Relaxed crystal structures

MgNi3C (Pm-3m), relaxed in r2SCAN:
{"group": "Pm-3m", "cell": {"a": 3.784}, "sites": [["Mg", "1a", 0, 0, 0], ["Ni", "3c", 0, 0.5, 0.5], ["C", "1b", 0.5, 0.5, 0.5]]}

MgNi3C (Pm-3m), relaxed in PBEsol:
{"group": "Pm-3m", "cell": {"a": 3.772}, "sites": [["Mg", "1a", 0, 0, 0], ["Ni", "3c", 0, 0.5, 0.5], ["C", "1b", 0.5, 0.5, 0.5]]}

NiGa (Pm-3m), relaxed in LDA:
{"group": "Pm-3m", "cell": {"a": 2.841}, "sites": [["Ni", "1a", 0, 0, 0], ["Ga", "1b", 0.5, 0.5, 0.5]]}

Ni3CdC (Pm-3m), relaxed in r2SCAN:
{"group": "Pm-3m", "cell": {"a": 3.824}, "sites": [["Ni", "3c", 0, 0.5, 0.5], ["Cd", "1a", 0, 0, 0], ["C", "1b", 0.5, 0.5, 0.5]]}

Ni3ZnC (Pm-3m), relaxed in r2SCAN:
{"group": "Pm-3m", "cell": {"a": 3.732}, "sites": [["Ni", "3c", 0, 0.5, 0.5], ["Zn", "1a", 0, 0, 0], ["C", "1b", 0.5, 0.5, 0.5]]}
